Relaxed surfaces of Co4H (Pm-3m)

Miller indices refer to the conventional cell with roughly a = 3.6 Å. A slab's termination, or an adsorbate's site, needn't be the most stable one. Unless it was free, the lattice is the bulk crystal's, which may come from another functional.

A (111) slab (40 Co and 10 H atoms, net moment 70.3 μB), relaxed in r2SCAN:
50
Lattice="5.0274 0 0 0 8.7078 0 0 0 24.2822" pbc="T T F"
H 0 0 7.029
Co 1.229 0.706 8.043
Co 3.799 0.706 8.043
Co 0 7.299 8.041
Co 0 2.915 8.122
Co 2.514 2.941 8.1
Co 1.298 5.058 8.096
Co 3.729 5.058 8.096
Co 2.514 7.241 8.124
H 2.514 1.406 8.944
H 0 5.856 8.95
Co 0 0.002 10.082
Co 1.249 2.177 10.054
Co 3.778 2.177 10.054
Co 0 4.345 10.061
Co 2.514 4.351 10.085
Co 1.257 6.532 10.06
Co 3.77 6.532 10.06
Co 2.514 8.705 10.053
H 0 2.896 11.175
H 2.514 7.263 11.152
Co 0 1.451 12.141
Co 2.514 1.451 12.141
Co 1.257 3.628 12.143
Co 3.77 3.628 12.143
Co 0 5.805 12.141
Co 2.514 5.805 12.141
Co 1.257 7.983 12.139
Co 3.77 7.983 12.139
H 0 0.007 13.107
H 2.514 4.348 13.13
Co 1.249 0.725 14.228
Co 3.778 0.725 14.228
Co 0 2.9 14.2
Co 2.514 2.906 14.229
Co 1.257 5.079 14.222
Co 3.77 5.079 14.222
Co 0 7.265 14.222
Co 2.514 7.259 14.197
H 2.514 1.497 15.338
H 0 5.755 15.332
Co 1.229 2.196 16.24
Co 3.799 2.196 16.24
Co 0 4.312 16.242
Co 2.514 4.369 16.158
Co 1.298 6.552 16.186
Co 3.729 6.552 16.186
Co 0 8.696 16.161
Co 2.514 8.669 16.182
H 0 2.903 17.253

A (111) slab (20 Co and 5 H atoms, net moment 34.9 μB), relaxed in r2SCAN with the first 10 atoms held:
25
Lattice="5.0274 0 0 2.5137 4.3539 0 0 0 23.256" pbc="T T F"
H 0 0 10.089
Co 2.514 1.451 11.115
Co 5.027 1.451 11.115
Co 3.771 3.628 11.115
Co 6.284 3.628 11.115
H 5.027 2.903 12.141
Co 0 0 13.167
Co 2.514 0 13.167
Co 1.257 2.177 13.167
Co 3.771 2.177 13.167
Co 0 0 7.088
Co 3.807 2.198 7.059
Co 6.248 2.198 7.059
Co 5.027 4.312 7.059
H 2.514 1.451 7.951
Co 1.252 0.723 9.027
Co 3.775 0.723 9.027
Co 2.514 2.908 9.027
Co 5.027 2.903 9.043
H 2.514 1.451 14.325
Co 5.027 2.903 15.101
Co 1.225 0.707 15.192
Co 3.802 0.707 15.192
Co 2.514 2.939 15.192
H 0 0 16.192

A (221) slab (72 Co and 18 H atoms, net moment 126.3 μB), relaxed in r2SCAN:
90
Lattice="5.0274 0 0 0 15.0823 0 0 0 24.6848" pbc="T T F"
Co 0 14.915 7.157
Co 2.514 14.941 7.178
H 2.514 1.727 7.509
H 0 9.239 7.593
Co 1.302 12.948 7.672
Co 3.725 12.948 7.672
Co 1.192 5.444 7.76
Co 3.836 5.444 7.76
Co 0 10.837 8.237
Co 0 3.39 8.285
Co 2.514 3.356 8.255
Co 2.514 10.89 8.303
Co 1.254 1.294 8.674
Co 3.773 1.294 8.674
H 2.514 5.04 8.775
Co 1.227 8.806 8.759
Co 3.801 8.806 8.759
H 0 12.48 8.754
Co 0 6.736 9.4
Co 2.514 6.727 9.38
Co 0 14.248 9.354
Co 2.514 14.233 9.387
H 0 0.86 9.902
H 2.514 8.369 9.876
Co 1.252 4.621 9.976
Co 3.776 4.621 9.976
Co 1.254 12.128 9.968
Co 3.774 12.128 9.968
Co 0 2.517 10.537
Co 2.514 2.517 10.56
Co 0 10.041 10.575
Co 2.514 10.033 10.554
Co 1.252 0.445 11.123
Co 3.776 0.445 11.123
H 0 4.191 11.188
Co 1.261 7.967 11.167
Co 3.767 7.967 11.167
H 2.514 11.744 11.175
Co 0 5.876 11.754
Co 2.514 5.882 11.765
Co 0 13.424 11.755
Co 2.514 13.414 11.752
H 2.514 0.008 12.296
Co 1.257 3.771 12.342
Co 3.771 3.771 12.342
Co 1.257 11.312 12.342
Co 3.771 11.312 12.342
H 0 7.533 12.388
Co 0 1.659 12.92
Co 2.514 1.665 12.931
Co 0 9.21 12.933
Co 2.514 9.2 12.93
H 2.514 3.35 13.497
H 0 10.88 13.51
Co 1.253 14.657 13.518
Co 3.774 14.657 13.518
Co 1.262 7.096 13.562
Co 3.766 7.096 13.562
Co 0 5.024 14.125
Co 2.514 5.024 14.148
Co 0 12.59 14.131
Co 2.514 12.582 14.11
Co 1.262 2.92 14.708
Co 3.765 2.92 14.708
Co 1.26 10.496 14.717
Co 3.767 10.496 14.717
H 2.514 6.681 14.782
H 0 14.255 14.809
Co 0 0.815 15.305
Co 2.514 0.805 15.285
Co 0 8.391 15.298
Co 2.514 8.375 15.331
H 0 2.502 15.91
H 2.514 10.144 15.931
Co 1.287 13.818 15.926
Co 3.74 13.818 15.926
Co 1.259 6.247 16.011
Co 3.768 6.247 16.011
Co 0 4.185 16.43
Co 2.514 4.151 16.4
Co 0 11.733 16.382
Co 2.514 11.787 16.448
Co 1.322 2.097 16.924
Co 3.705 2.097 16.924
Co 1.211 9.676 17.013
Co 3.816 9.676 17.013
H 2.514 13.384 17.092
H 0 5.814 17.176
Co 0 7.682 17.507
Co 2.514 7.708 17.528

A (100) slab (12 Co and 3 H atoms, net moment 21.3 μB), relaxed in r2SCAN with the first 5 atoms held:
15
Lattice="3.5549 0 0 0 3.5549 0 0 0 22.9074" pbc="T T F"
Co 0 0 10.565
Co 1.777 1.777 10.565
Co 1.777 0 12.342
Co 0 1.777 12.342
H 1.777 1.777 12.342
Co 1.777 1.777 6.987
Co 0 0 7.064
Co 1.777 0 8.751
Co 0 1.777 8.751
H 1.777 1.777 8.86
Co 0 0 14.097
Co 1.777 1.777 14.153
Co 1.777 0 15.835
Co 0 1.777 15.835
H 1.777 1.777 16.453

A (211) slab (64 Co and 16 H atoms, net moment 112.8 μB), relaxed in r2SCAN with the first 26 atoms held:
80
Lattice="5.0274 0 0 0 12.3147 0 0 0 25.6304" pbc="T T F"
Co 0 0 11.364
Co 2.514 0 11.364
H 2.514 3.079 11.364
Co 0 6.157 11.364
Co 2.514 6.157 11.364
H 2.514 9.236 11.364
Co 1.257 2.052 12.09
Co 3.771 2.052 12.09
Co 1.257 8.21 12.09
Co 3.771 8.21 12.09
H 0 1.026 12.815
Co 0 4.105 12.815
Co 2.514 4.105 12.815
H 0 7.184 12.815
Co 0 10.262 12.815
Co 2.514 10.262 12.815
Co 1.257 0 13.541
Co 3.771 0 13.541
Co 1.257 6.157 13.541
Co 3.771 6.157 13.541
Co 0 2.052 14.266
Co 2.514 2.052 14.266
H 2.514 5.131 14.266
Co 0 8.21 14.266
Co 2.514 8.21 14.266
H 2.514 11.288 14.266
H 0 9.116 7.012
Co 0 0.117 7.135
Co 2.514 12.29 7.113
Co 1.23 2.071 7.818
Co 3.798 2.071 7.818
H 2.514 6.935 7.941
Co 1.266 8.276 7.878
Co 3.762 8.276 7.878
Co 0 10.281 8.317
H 2.514 1.094 8.49
Co 0 4.064 8.499
Co 2.514 4.068 8.549
Co 2.514 10.296 8.508
Co 1.306 6.165 9.139
Co 3.721 6.165 9.139
Co 1.243 0 9.174
Co 3.784 0 9.174
Co 0 2.07 9.915
Co 2.514 2.066 9.921
H 0 5.217 9.855
Co 2.514 8.181 9.931
H 0 11.267 9.89
Co 0 8.172 9.955
Co 1.252 4.113 10.614
Co 3.775 4.113 10.614
Co 1.251 10.249 10.624
Co 3.777 10.249 10.624
Co 1.255 4.117 14.996
Co 3.773 4.117 14.996
Co 1.246 10.253 15.018
Co 3.781 10.253 15.018
H 0 3.097 15.706
Co 0 6.191 15.69
Co 2.514 6.189 15.704
Co 0 12.309 15.706
Co 2.514 12.303 15.719
H 0 9.169 15.814
Co 1.249 2.047 16.444
Co 3.778 2.047 16.444
Co 1.307 8.2 16.499
Co 3.72 8.2 16.499
Co 2.514 4.085 17.137
Co 2.514 10.301 17.074
H 2.514 0.914 17.199
Co 0 4.111 17.246
Co 0 10.295 17.173
Co 1.252 6.087 17.73
Co 3.775 6.087 17.73
H 2.514 7.459 17.692
Co 1.227 12.307 17.849
Co 3.801 12.307 17.849
Co 0 2.031 18.474
Co 2.514 2.105 18.511
H 0 11.324 18.589
